Relaxed structures from a DFT study of these cases:
- the reaction Hthd → thd* + H* (by O-H scission; Hthd = 2,2,6,6-tetramethyl-3,5-heptanedione (enol)) on bare W(110)
- the reaction Hthd → C11H19O2* + H* (in which further bonds part too; Hthd = 2,2,6,6-tetramethyl-3,5-heptanedione (enol)) on bare W(110)
- 2,2,6,6-tetramethyl-3,5-heptanedione (enol) adsorbed on bare W(110)

They can include metastable forms and reference structures, such as a clean host or a free molecule. Learned potentials proposed many of the starting structures, and made any amorphous part.

A slab (C11H20O2W84), relaxed in r2SCAN+rVV10 with the first 42 atoms held:
117
Lattice="12.9382 0 0 -5.9863 11.47 0 0 0 30" pbc="T T F"
W 3.862 0.273 6
W 11.586 0.819 6
W 6.373 1.366 6
W 1.159 1.912 6
W 8.883 2.458 6
W 3.669 3.004 6
W -1.545 3.55 6
W 6.18 4.096 6
W 0.966 4.643 6
W 8.69 5.189 6
W 3.476 5.735 6
W -1.738 6.281 6
W 5.986 6.827 6
W 0.772 7.374 6
W 8.497 7.92 6
W 3.283 8.466 6
W -1.931 9.012 6
W 5.793 9.558 6
W 0.579 10.104 6
W -4.635 10.651 6
W 3.09 11.197 6
W 0 0 8.235
W 7.724 0.546 8.235
W 2.51 1.092 8.235
W 10.235 1.639 8.235
W 5.021 2.185 8.235
W -0.193 2.731 8.235
W 7.531 3.277 8.235
W 2.317 3.823 8.235
W 10.042 4.37 8.235
W 4.828 4.916 8.235
W -0.386 5.462 8.235
W 7.338 6.008 8.235
W 2.124 6.554 8.235
W -3.09 7.1 8.235
W 4.635 7.647 8.235
W -0.579 8.193 8.235
W 7.145 8.739 8.235
W 1.931 9.285 8.235
W -3.283 9.832 8.235
W 4.442 10.378 8.235
W -0.772 10.924 8.235
W 1.182 1.906 10.45
W 3.866 0.267 10.474
W 11.59 0.833 10.488
W 6.376 1.364 10.473
W 8.884 2.462 10.48
W 3.677 2.993 10.452
W -1.537 3.558 10.51
W 6.181 4.098 10.478
W 0.957 4.629 10.534
W 8.686 5.19 10.477
W 3.466 5.718 10.492
W -1.743 6.281 10.471
W 5.984 6.827 10.474
W 0.768 7.356 10.493
W 8.49 7.922 10.474
W 3.281 8.463 10.465
W -1.93 9.011 10.473
W 5.789 9.555 10.474
W 0.581 10.106 10.469
W -4.64 10.643 10.469
W 3.093 11.203 10.477
W 7.713 0.55 12.633
W 2.519 1.066 12.599
W 5.017 2.191 12.616
W 7.526 3.274 12.633
W 10.022 4.372 12.627
W 4.842 4.923 12.628
W 7.334 6.02 12.639
W -3.113 7.12 12.614
W 4.629 7.639 12.627
W -0.622 8.227 12.62
W 7.138 8.736 12.647
W 1.911 9.284 12.624
W -3.295 9.826 12.647
W 4.44 10.357 12.627
W -0.775 10.936 12.639
W 6.959 11.455 12.631
W 10.213 1.608 12.686
W -0.163 2.656 12.742
W 2.338 3.776 12.747
W 2.101 6.617 12.676
W -0.432 5.536 12.767
O 1.094 5.778 14.308
O -1.266 4.563 14.616
C 1.798 4.602 14.745
H 10.618 1.038 14.758
C -0.545 3.273 14.811
C 0.93 3.407 14.757
H 9.741 2.632 15.029
H 4.217 6.083 15.116
H 1.406 2.576 15.262
H -1.191 5.154 15.389
C 10.401 1.875 15.466
H 4.328 3.604 15.491
H 0.04 0.734 15.616
H 2.837 7.029 15.698
C 3.458 6.155 15.907
C -1.223 2.48 15.953
C 2.639 4.871 16.015
H 9.84 1.396 16.273
C 3.598 3.714 16.298
C -0.319 1.349 16.449
H 3.085 2.756 16.416
H 3.987 6.328 16.847
H 10.549 4.094 16.871
H 0.545 1.726 17
H 0.901 5.758 16.994
H 12.052 0.701 17.12
C -1.583 3.404 17.134
H 4.14 3.913 17.225
C 1.683 5.024 17.208
H -0.729 3.976 17.492
H 1.223 4.066 17.451
H 10.992 2.797 17.965
H 2.228 5.364 18.091

A slab (C11H20O2W84), relaxed in r2SCAN+rVV10 with the first 42 atoms held:
117
Lattice="12.9382 0 0 -5.9863 11.47 0 0 0 30" pbc="T T F"
W 3.862 0.273 6
W 11.586 0.819 6
W 6.373 1.366 6
W 1.159 1.912 6
W 8.883 2.458 6
W 3.669 3.004 6
W -1.545 3.55 6
W 6.18 4.096 6
W 0.966 4.643 6
W 8.69 5.189 6
W 3.476 5.735 6
W -1.738 6.281 6
W 5.986 6.827 6
W 0.772 7.374 6
W 8.497 7.92 6
W 3.283 8.466 6
W -1.931 9.012 6
W 5.793 9.558 6
W 0.579 10.104 6
W -4.635 10.651 6
W 3.09 11.197 6
W 0 0 8.235
W 7.724 0.546 8.235
W 2.51 1.092 8.235
W 10.235 1.639 8.235
W 5.021 2.185 8.235
W -0.193 2.731 8.235
W 7.531 3.277 8.235
W 2.317 3.823 8.235
W 10.042 4.37 8.235
W 4.828 4.916 8.235
W -0.386 5.462 8.235
W 7.338 6.008 8.235
W 2.124 6.554 8.235
W -3.09 7.1 8.235
W 4.635 7.647 8.235
W -0.579 8.193 8.235
W 7.145 8.739 8.235
W 1.931 9.285 8.235
W -3.283 9.832 8.235
W 4.442 10.378 8.235
W -0.772 10.924 8.235
W 6.391 1.357 10.448
W 0.951 4.656 10.449
W 3.871 0.297 10.496
W 11.59 0.813 10.472
W 1.152 1.925 10.466
W 8.886 2.457 10.47
W 3.67 3 10.501
W -1.553 3.549 10.472
W 6.163 4.08 10.499
W 8.682 5.188 10.477
W 3.467 5.72 10.497
W -1.75 6.283 10.47
W 5.979 6.811 10.484
W 0.77 7.377 10.473
W 8.495 7.925 10.483
W 3.285 8.463 10.473
W -1.935 9.013 10.471
W 5.802 9.557 10.479
W 0.584 10.101 10.468
W -4.617 10.671 10.498
W 3.102 11.192 10.472
W 0.011 0.01 12.644
W 7.761 0.536 12.61
W 10.241 1.629 12.641
W -0.223 2.721 12.601
W 7.55 3.257 12.625
W 10.027 4.371 12.634
W -0.406 5.464 12.609
W 7.328 5.994 12.641
W -3.1 7.103 12.64
W 4.641 7.647 12.627
W -0.59 8.185 12.613
W 7.145 8.738 12.648
W 1.947 9.29 12.625
W 4.457 10.369 12.643
W -0.752 10.892 12.598
W 5.099 2.131 12.746
W 2.254 3.865 12.686
W 2.118 6.594 12.651
W -3.28 9.823 12.653
W 2.495 1.154 12.787
W 4.826 4.935 12.756
O 4.785 2.016 14.707
C 3.448 1.572 14.837
C 2.48 2.676 14.776
C 2.791 4.138 14.789
O 4.232 4.448 14.827
H 1.848 6.855 14.809
H 4.682 3.578 15.039
H -2.711 10.098 14.963
H 0.11 5.257 15.052
H -1.055 10.814 15.086
H 1.537 2.456 15.257
H 1.265 0.052 15.595
H 3.482 6.647 15.558
C -2.023 10.683 15.599
C 2.418 6.449 15.68
C 0.586 4.817 15.94
C 2.105 4.973 15.897
C 3.35 0.549 15.998
H 0.251 3.781 16.019
C 1.908 0.307 16.444
H 2.041 7.055 16.508
H -1.825 10.055 16.473
H 0.194 5.358 16.804
H 5.233 1.109 16.952
H 1.488 1.175 16.957
H -4.107 10.937 17.143
C 4.169 1.09 17.186
C 2.664 4.551 17.267
H 3.754 4.583 17.278
H 3.861 2.101 17.452
H 2.337 3.54 17.518
H 2.297 5.222 18.046
H 4.014 0.448 18.056

A slab (C11H20O2W84), relaxed in r2SCAN+rVV10 with the first 42 atoms held:
117
Lattice="12.9382 0 0 -5.9863 11.47 0 0 0 30" pbc="T T F"
W 3.862 0.273 6
W 11.586 0.819 6
W 6.373 1.366 6
W 1.159 1.912 6
W 8.883 2.458 6
W 3.669 3.004 6
W -1.545 3.55 6
W 6.18 4.096 6
W 0.966 4.643 6
W 8.69 5.189 6
W 3.476 5.735 6
W -1.738 6.281 6
W 5.986 6.827 6
W 0.772 7.374 6
W 8.497 7.92 6
W 3.283 8.466 6
W -1.931 9.012 6
W 5.793 9.558 6
W 0.579 10.104 6
W -4.635 10.651 6
W 3.09 11.197 6
W 0 0 8.235
W 7.724 0.546 8.235
W 2.51 1.092 8.235
W 10.235 1.639 8.235
W 5.021 2.185 8.235
W -0.193 2.731 8.235
W 7.531 3.277 8.235
W 2.317 3.823 8.235
W 10.042 4.37 8.235
W 4.828 4.916 8.235
W -0.386 5.462 8.235
W 7.338 6.008 8.235
W 2.124 6.554 8.235
W -3.09 7.1 8.235
W 4.635 7.647 8.235
W -0.579 8.193 8.235
W 7.145 8.739 8.235
W 1.931 9.285 8.235
W -3.283 9.832 8.235
W 4.442 10.378 8.235
W -0.772 10.924 8.235
W 3.869 0.262 10.47
W 11.598 0.825 10.475
W 6.376 1.364 10.473
W 1.175 1.907 10.454
W 8.897 2.477 10.495
W 3.673 3.002 10.471
W -1.547 3.546 10.499
W 6.174 4.099 10.466
W 0.957 4.625 10.499
W 8.673 5.195 10.453
W 3.473 5.732 10.475
W -1.745 6.26 10.497
W 5.979 6.837 10.472
W 0.764 7.358 10.481
W 8.496 7.924 10.47
W 3.281 8.471 10.476
W -1.927 9.005 10.475
W 5.787 9.562 10.473
W 0.583 10.102 10.477
W -4.635 10.645 10.471
W 3.101 11.22 10.492
W 7.728 0.53 12.63
W 2.524 1.067 12.602
W 5.021 2.164 12.615
W 7.491 3.271 12.627
W 4.831 4.93 12.62
W 7.311 6.04 12.603
W 2.131 6.561 12.627
W -3.114 7.127 12.619
W 4.623 7.657 12.643
W -0.583 8.179 12.64
W 7.132 8.746 12.641
W 1.934 9.276 12.641
W -3.277 9.823 12.636
W 4.448 10.397 12.634
W -0.762 10.909 12.64
W 6.955 11.45 12.611
W -0.14 2.701 12.715
W 2.364 3.823 12.661
W 9.959 4.416 12.737
W -0.352 5.479 12.746
W 10.279 1.694 12.79
H 7.338 2.611 14.725
H 2.671 3.277 14.72
O 10.065 4.323 14.729
C 11.558 2.455 14.812
C 10.165 2.918 14.808
C -0.179 3.352 14.812
O -0.489 4.792 14.806
H -1.48 4.834 15.015
H 8.475 0.499 15.122
H 1.423 1.131 15.229
H 11.731 1.522 15.333
H 1.972 4.889 15.257
C 2.152 3.849 15.533
C 7.804 3.057 15.639
H 7.847 4.142 15.563
C 9.17 2.428 15.891
C 0.869 3.127 15.928
H 9.979 0.392 16.027
C 9.019 0.914 15.982
C 1.179 1.651 16.164
H 2.894 3.839 16.336
H 7.097 2.784 16.427
H 0.347 1.122 16.635
H 2.04 1.562 16.83
H 8.451 0.656 16.879
C 0.377 3.745 17.248
H 9.933 3.998 17.211
H 0.229 4.82 17.152
C 9.686 2.936 17.251
H 10.569 2.374 17.557
H -0.56 3.293 17.569
H 8.92 2.79 18.017
H 1.118 3.57 18.03

A slab (C11H20O2W84), relaxed in r2SCAN+rVV10 with the first 42 atoms held:
117
Lattice="12.9382 0 0 -5.9863 11.47 0 0 0 30" pbc="T T F"
W 3.862 0.273 6
W 11.586 0.819 6
W 6.373 1.366 6
W 1.159 1.912 6
W 8.883 2.458 6
W 3.669 3.004 6
W -1.545 3.55 6
W 6.18 4.096 6
W 0.966 4.643 6
W 8.69 5.189 6
W 3.476 5.735 6
W -1.738 6.281 6
W 5.986 6.827 6
W 0.772 7.374 6
W 8.497 7.92 6
W 3.283 8.466 6
W -1.931 9.012 6
W 5.793 9.558 6
W 0.579 10.104 6
W -4.635 10.651 6
W 3.09 11.197 6
W 0 0 8.235
W 7.724 0.546 8.235
W 2.51 1.092 8.235
W 10.235 1.639 8.235
W 5.021 2.185 8.235
W -0.193 2.731 8.235
W 7.531 3.277 8.235
W 2.317 3.823 8.235
W 10.042 4.37 8.235
W 4.828 4.916 8.235
W -0.386 5.462 8.235
W 7.338 6.008 8.235
W 2.124 6.554 8.235
W -3.09 7.1 8.235
W 4.635 7.647 8.235
W -0.579 8.193 8.235
W 7.145 8.739 8.235
W 1.931 9.285 8.235
W -3.283 9.832 8.235
W 4.442 10.378 8.235
W -0.772 10.924 8.235
W 3.498 5.729 10.449
W 3.857 0.275 10.474
W 11.587 0.821 10.461
W 6.373 1.362 10.476
W 1.155 1.911 10.473
W 8.884 2.459 10.471
W 3.664 2.995 10.47
W -1.543 3.557 10.476
W 6.182 4.09 10.474
W 0.967 4.656 10.486
W 8.692 5.187 10.473
W -1.74 6.284 10.478
W 5.995 6.82 10.457
W 0.78 7.383 10.504
W 8.498 7.921 10.48
W 3.271 8.453 10.53
W -1.933 9.012 10.479
W 5.784 9.541 10.492
W 0.576 10.104 10.474
W -4.636 10.648 10.474
W 3.083 11.178 10.494
W 12.933 0.006 12.621
W 7.685 0.569 12.625
W 2.503 1.088 12.647
W 10.218 1.64 12.626
W 5.01 2.174 12.646
W -0.2 2.72 12.632
W 7.53 3.287 12.64
W 2.317 3.808 12.633
W 10.028 4.374 12.638
W 4.838 4.886 12.595
W 7.337 6.011 12.618
W -3.103 7.093 12.635
W -0.604 8.2 12.613
W 7.15 8.748 12.65
W -3.287 9.846 12.636
W -0.79 10.938 12.622
W -0.416 5.442 12.672
W 2.141 6.481 12.734
W 4.657 7.585 12.743
W 4.438 10.448 12.652
W 1.89 9.342 12.792
O 3.499 9.506 14.255
O 1.164 8.367 14.721
H -0.28 5.102 14.832
C 1.835 7.047 14.825
C 3.308 7.15 14.754
C 4.183 8.335 14.752
H 6.974 8.83 15.052
H 3.782 6.299 15.224
H 6.068 10.378 15.176
H 2.061 4.338 15.268
H -0.825 6.767 15.327
H 1.384 8.942 15.476
C -0.247 5.892 15.623
C 6.289 9.433 15.68
C 1.203 6.221 15.964
H 5.959 6.674 15.975
C 5.026 8.643 16.005
C 1.954 4.909 16.198
H -0.759 5.417 16.464
H 3.961 10.467 16.545
H 2.948 5.063 16.621
H 6.847 9.663 16.592
C 5.46 7.341 16.685
H 1.389 4.288 16.897
C 4.182 9.488 16.973
H 4.617 6.81 17.132
H 0.646 7.946 17.214
H 3.237 8.995 17.209
C 1.218 7.017 17.281
H 6.168 7.57 17.484
H 2.24 7.247 17.585
H 4.722 9.636 17.911
H 0.763 6.422 18.075

A slab (C11H20O2W84), relaxed in r2SCAN+rVV10 with the first 42 atoms held:
117
Lattice="12.9382 0 0 -5.9863 11.47 0 0 0 30" pbc="T T F"
W 3.862 0.273 6
W 11.586 0.819 6
W 6.373 1.366 6
W 1.159 1.912 6
W 8.883 2.458 6
W 3.669 3.004 6
W -1.545 3.55 6
W 6.18 4.096 6
W 0.966 4.643 6
W 8.69 5.189 6
W 3.476 5.735 6
W -1.738 6.281 6
W 5.986 6.827 6
W 0.772 7.374 6
W 8.497 7.92 6
W 3.283 8.466 6
W -1.931 9.012 6
W 5.793 9.558 6
W 0.579 10.104 6
W -4.635 10.651 6
W 3.09 11.197 6
W 0 0 8.235
W 7.724 0.546 8.235
W 2.51 1.092 8.235
W 10.235 1.639 8.235
W 5.021 2.185 8.235
W -0.193 2.731 8.235
W 7.531 3.277 8.235
W 2.317 3.823 8.235
W 10.042 4.37 8.235
W 4.828 4.916 8.235
W -0.386 5.462 8.235
W 7.338 6.008 8.235
W 2.124 6.554 8.235
W -3.09 7.1 8.235
W 4.635 7.647 8.235
W -0.579 8.193 8.235
W 7.145 8.739 8.235
W 1.931 9.285 8.235
W -3.283 9.832 8.235
W 4.442 10.378 8.235
W -0.772 10.924 8.235
W 6.391 1.357 10.447
W 0.951 4.657 10.45
W 3.87 0.298 10.497
W 11.591 0.814 10.472
W 1.152 1.926 10.467
W 8.886 2.456 10.469
W 3.669 3 10.502
W -1.553 3.548 10.471
W 6.165 4.079 10.498
W 8.682 5.188 10.476
W 3.467 5.719 10.497
W -1.75 6.283 10.47
W 5.978 6.811 10.484
W 0.769 7.378 10.471
W 8.495 7.925 10.483
W 3.284 8.462 10.474
W -1.935 9.013 10.471
W 5.801 9.558 10.479
W 0.583 10.101 10.467
W -4.618 10.671 10.498
W 3.103 11.192 10.471
W 0.011 0.011 12.644
W 7.761 0.535 12.608
W 10.241 1.628 12.641
W -0.224 2.725 12.603
W 7.549 3.256 12.625
W 10.028 4.372 12.633
W -0.41 5.467 12.604
W 7.329 5.993 12.64
W -3.1 7.104 12.639
W 4.642 7.648 12.627
W -0.591 8.187 12.613
W 7.146 8.738 12.647
W 1.946 9.291 12.623
W 4.457 10.369 12.643
W -0.751 10.889 12.596
W 5.102 2.131 12.744
W 2.256 3.863 12.692
W 2.114 6.594 12.655
W -3.281 9.823 12.656
W 2.493 1.15 12.787
W 4.829 4.932 12.754
O 4.784 1.991 14.702
C 3.444 1.557 14.838
C 2.49 2.672 14.784
C 2.809 4.128 14.801
O 4.25 4.441 14.825
H 1.69 6.775 14.773
H 4.703 3.578 15.044
H -2.774 10.093 14.969
H 0.115 4.863 15.087
H -1.099 10.761 15.095
H 1.542 2.46 15.257
H 3.4 6.685 15.399
H 1.238 0.092 15.627
C 2.358 6.447 15.609
C -2.071 10.658 15.606
C 2.138 4.97 15.912
C 3.34 0.54 16.004
C 0.638 4.718 16.042
H 0.406 3.709 16.39
H 2.021 7.081 16.434
C 1.897 0.335 16.468
H -1.893 10.025 16.481
H 0.213 5.42 16.762
H 5.246 1.051 16.936
H 1.505 1.216 16.981
C 4.184 1.068 17.179
H 3.869 4.79 17.239
H -4.131 10.97 17.17
C 2.788 4.649 17.268
H 3.913 2.092 17.434
H 2.571 3.62 17.561
H 2.38 5.305 18.04
H 4.016 0.442 18.058

A slab (C11H20O2W84), relaxed in r2SCAN+rVV10 with the first 42 atoms held:
117
Lattice="12.9382 0 0 -5.9863 11.47 0 0 0 30" pbc="T T F"
W 3.862 0.273 6
W 11.586 0.819 6
W 6.373 1.366 6
W 1.159 1.912 6
W 8.883 2.458 6
W 3.669 3.004 6
W -1.545 3.55 6
W 6.18 4.096 6
W 0.966 4.643 6
W 8.69 5.189 6
W 3.476 5.735 6
W -1.738 6.281 6
W 5.986 6.827 6
W 0.772 7.374 6
W 8.497 7.92 6
W 3.283 8.466 6
W -1.931 9.012 6
W 5.793 9.558 6
W 0.579 10.104 6
W -4.635 10.651 6
W 3.09 11.197 6
W 0 0 8.235
W 7.724 0.546 8.235
W 2.51 1.092 8.235
W 10.235 1.639 8.235
W 5.021 2.185 8.235
W -0.193 2.731 8.235
W 7.531 3.277 8.235
W 2.317 3.823 8.235
W 10.042 4.37 8.235
W 4.828 4.916 8.235
W -0.386 5.462 8.235
W 7.338 6.008 8.235
W 2.124 6.554 8.235
W -3.09 7.1 8.235
W 4.635 7.647 8.235
W -0.579 8.193 8.235
W 7.145 8.739 8.235
W 1.931 9.285 8.235
W -3.283 9.832 8.235
W 4.442 10.378 8.235
W -0.772 10.924 8.235
W -1.76 6.287 10.449
W 3.867 0.272 10.475
W 11.594 0.839 10.494
W 6.374 1.368 10.474
W 1.162 1.912 10.474
W 8.892 2.475 10.492
W 3.671 3.004 10.479
W -1.533 3.564 10.529
W 6.179 4.095 10.48
W 0.958 4.633 10.504
W 8.681 5.196 10.456
W 3.478 5.733 10.479
W 5.984 6.83 10.473
W 0.771 7.361 10.486
W 8.494 7.926 10.475
W 3.281 8.46 10.476
W -1.926 9.021 10.47
W 5.793 9.558 10.471
W 0.583 10.106 10.473
W -4.635 10.654 10.476
W 3.089 11.196 10.461
W 7.729 0.54 12.621
W 2.528 1.079 12.622
W 5.025 2.171 12.636
W 2.343 3.817 12.613
W 4.841 4.924 12.635
W 7.339 6.006 12.618
W -3.101 7.131 12.595
W 4.647 7.643 12.638
W -0.579 8.208 12.633
W 7.145 8.729 12.641
W 1.937 9.296 12.632
W -3.272 9.843 12.646
W 4.458 10.378 12.626
W -0.765 10.927 12.647
W -5.948 11.448 12.626
W 10.238 1.569 12.651
W 7.527 3.269 12.65
W 10.019 4.43 12.744
W -0.402 5.535 12.732
W 2.154 6.574 12.672
W -0.152 2.674 12.792
O 11.179 2.512 14.253
O 0.576 3.653 14.72
C 10.496 3.682 14.753
C -1.569 4.867 14.755
C -0.096 4.972 14.823
H 2.024 6.917 14.836
H 7.705 3.192 15.061
H 8.607 1.642 15.177
H -2.043 5.718 15.224
H 2.563 5.249 15.326
H -0.304 7.688 15.26
H 0.36 3.079 15.478
C 1.987 6.125 15.624
C 8.39 2.586 15.686
C 9.657 3.371 16.008
H 8.732 5.343 15.988
C 0.536 5.8 15.962
C -0.212 7.115 16.191
H 10.716 1.541 16.537
H 2.5 6.596 16.467
H 7.835 2.355 16.599
H -1.212 6.965 16.602
C 9.23 4.672 16.695
H 0.349 7.731 16.897
C 10.503 2.52 16.969
H 10.076 5.198 17.141
H -1.486 3.007 17.2
H 1.081 4.074 17.217
C 0.514 5.007 17.281
H 8.523 4.443 17.495
H -0.51 4.782 17.583
H 9.969 2.372 17.91
H 0.971 5.6 18.075

A slab (C11H20O2W84), relaxed in r2SCAN+rVV10 with the first 42 atoms held:
117
Lattice="12.9382 0 0 -5.9863 11.47 0 0 0 30" pbc="T T F"
W 3.862 0.273 6
W 11.586 0.819 6
W 6.373 1.366 6
W 1.159 1.912 6
W 8.883 2.458 6
W 3.669 3.004 6
W -1.545 3.55 6
W 6.18 4.096 6
W 0.966 4.643 6
W 8.69 5.189 6
W 3.476 5.735 6
W -1.738 6.281 6
W 5.986 6.827 6
W 0.772 7.374 6
W 8.497 7.92 6
W 3.283 8.466 6
W -1.931 9.012 6
W 5.793 9.558 6
W 0.579 10.104 6
W -4.635 10.651 6
W 3.09 11.197 6
W 0 0 8.235
W 7.724 0.546 8.235
W 2.51 1.092 8.235
W 10.235 1.639 8.235
W 5.021 2.185 8.235
W -0.193 2.731 8.235
W 7.531 3.277 8.235
W 2.317 3.823 8.235
W 10.042 4.37 8.235
W 4.828 4.916 8.235
W -0.386 5.462 8.235
W 7.338 6.008 8.235
W 2.124 6.554 8.235
W -3.09 7.1 8.235
W 4.635 7.647 8.235
W -0.579 8.193 8.235
W 7.145 8.739 8.235
W 1.931 9.285 8.235
W -3.283 9.832 8.235
W 4.442 10.378 8.235
W -0.772 10.924 8.235
W 3.868 0.287 10.481
W 11.592 0.817 10.475
W 6.384 1.356 10.458
W 1.163 1.923 10.482
W 8.886 2.456 10.473
W 3.676 3.008 10.497
W -1.549 3.548 10.474
W 6.174 4.078 10.476
W 0.955 4.653 10.458
W 8.688 5.19 10.474
W 3.471 5.727 10.489
W -1.746 6.282 10.475
W 5.981 6.811 10.484
W 0.765 7.377 10.464
W 8.492 7.923 10.478
W 3.281 8.461 10.484
W -1.936 9.018 10.474
W 5.797 9.55 10.481
W 0.586 10.105 10.479
W -4.627 10.662 10.48
W 3.098 11.195 10.476
W 0.009 0.016 12.637
W 7.748 0.535 12.63
W 10.235 1.626 12.644
W -0.219 2.743 12.62
W 7.548 3.261 12.61
W 10.024 4.351 12.639
W -0.406 5.464 12.628
W 7.359 5.998 12.625
W -0.589 8.207 12.627
W 7.146 8.737 12.641
W 1.935 9.306 12.647
W -3.272 9.861 12.631
W 4.453 10.401 12.643
W -0.764 10.91 12.615
W 2.514 1.123 12.719
W 5.045 2.151 12.71
W 2.269 3.871 12.711
W 4.863 4.919 12.744
W 2.115 6.579 12.659
W -3.109 7.09 12.659
W 4.62 7.684 12.669
H -1.394 6.88 13.738
C 3.044 7.309 14.571
O 4.643 4.768 14.738
H 4.163 7.527 14.672
C 3.166 2.182 14.776
O 4.649 2.267 14.807
C 2.574 3.557 14.924
C 3.278 4.791 14.862
H 4.888 3.205 15.055
H 2.62 8.203 15.055
H 0.671 5.677 15.184
H -2.938 10.748 15.188
H 0.915 0.424 15.277
H 1.616 3.591 15.422
C 2.8 6.09 15.529
H 4.551 0.021 15.767
C 2.777 1.279 16.015
C 1.338 6.028 15.977
C -2.506 11.391 15.964
C 1.27 1.039 16.111
H 0.683 1.96 16.122
H 0.998 7.023 16.27
H 4.713 6.401 16.545
H 1.231 5.364 16.838
C 3.659 6.29 16.797
H -2.633 10.875 16.919
H 1.051 0.498 17.035
C 3.244 2.006 17.29
H 4.318 2.195 17.271
H 3.322 7.188 17.318
H 2.723 2.956 17.424
H 3.552 5.439 17.475
H 3.031 1.382 18.161

A slab (C11H20O2W84), relaxed in r2SCAN+rVV10 with the first 42 atoms held:
117
Lattice="12.9382 0 0 -5.9863 11.47 0 0 0 30" pbc="T T F"
W 3.862 0.273 6
W 11.586 0.819 6
W 6.373 1.366 6
W 1.159 1.912 6
W 8.883 2.458 6
W 3.669 3.004 6
W -1.545 3.55 6
W 6.18 4.096 6
W 0.966 4.643 6
W 8.69 5.189 6
W 3.476 5.735 6
W -1.738 6.281 6
W 5.986 6.827 6
W 0.772 7.374 6
W 8.497 7.92 6
W 3.283 8.466 6
W -1.931 9.012 6
W 5.793 9.558 6
W 0.579 10.104 6
W -4.635 10.651 6
W 3.09 11.197 6
W 0 0 8.235
W 7.724 0.546 8.235
W 2.51 1.092 8.235
W 10.235 1.639 8.235
W 5.021 2.185 8.235
W -0.193 2.731 8.235
W 7.531 3.277 8.235
W 2.317 3.823 8.235
W 10.042 4.37 8.235
W 4.828 4.916 8.235
W -0.386 5.462 8.235
W 7.338 6.008 8.235
W 2.124 6.554 8.235
W -3.09 7.1 8.235
W 4.635 7.647 8.235
W -0.579 8.193 8.235
W 7.145 8.739 8.235
W 1.931 9.285 8.235
W -3.283 9.832 8.235
W 4.442 10.378 8.235
W -0.772 10.924 8.235
W 3.864 0.272 10.473
W 11.586 0.823 10.479
W 6.375 1.366 10.474
W 1.174 1.909 10.452
W 8.885 2.464 10.488
W 3.671 2.998 10.459
W -1.548 3.56 10.52
W 6.179 4.095 10.481
W 0.945 4.636 10.534
W 8.683 5.185 10.471
W 3.464 5.715 10.495
W -1.753 6.276 10.477
W 5.982 6.82 10.475
W 0.769 7.365 10.48
W 8.494 7.915 10.481
W 3.284 8.466 10.459
W -1.928 9.015 10.474
W 5.791 9.546 10.473
W 0.582 10.109 10.468
W -4.637 10.642 10.471
W 3.093 11.199 10.473
W 7.709 0.544 12.637
W 2.518 1.069 12.597
W 5.004 2.184 12.622
W 7.534 3.264 12.632
W 7.341 5.982 12.629
W 2.117 6.627 12.642
W -3.106 7.093 12.637
W 4.638 7.635 12.627
W -0.612 8.238 12.612
W 1.922 9.287 12.623
W 4.452 10.343 12.631
W -0.781 10.95 12.642
W 6.961 11.446 12.623
W 10.197 1.567 12.675
W -0.164 2.612 12.726
W 10.039 4.357 12.701
W 4.83 4.913 12.654
W 7.133 8.711 12.666
W -3.284 9.838 12.658
W 2.327 3.773 12.768
W -0.427 5.565 12.757
H -4.108 8.502 13.747
O -1.314 4.353 14.235
O 1.132 5.679 14.209
C 0.867 3.353 14.745
H 10.288 1.253 14.801
C -0.601 3.216 14.754
C 1.775 4.514 14.757
H 4.561 4.916 15.106
H 9.616 2.913 15.188
H 3.727 6.503 15.193
H 1.304 2.503 15.252
H 12.584 0.6 15.531
C 10.238 2.092 15.543
C 3.896 5.558 15.715
C -1.294 2.526 15.932
C 2.587 4.835 16.026
H 3.428 2.824 16.099
C -0.524 1.28 16.374
H 9.718 1.628 16.385
H 1.62 6.735 16.473
H 4.441 5.778 16.637
H 0.439 1.521 16.825
C 2.939 3.541 16.766
H -1.874 4.445 16.798
C 1.75 5.754 16.931
H 11.828 0.742 17.122
C -1.4 3.511 17.108
H 0.76 5.337 17.113
H 2.057 3.071 17.204
H -0.411 3.736 17.508
H 3.63 3.767 17.579
H 10.943 3.073 17.913
H 2.251 5.886 17.893
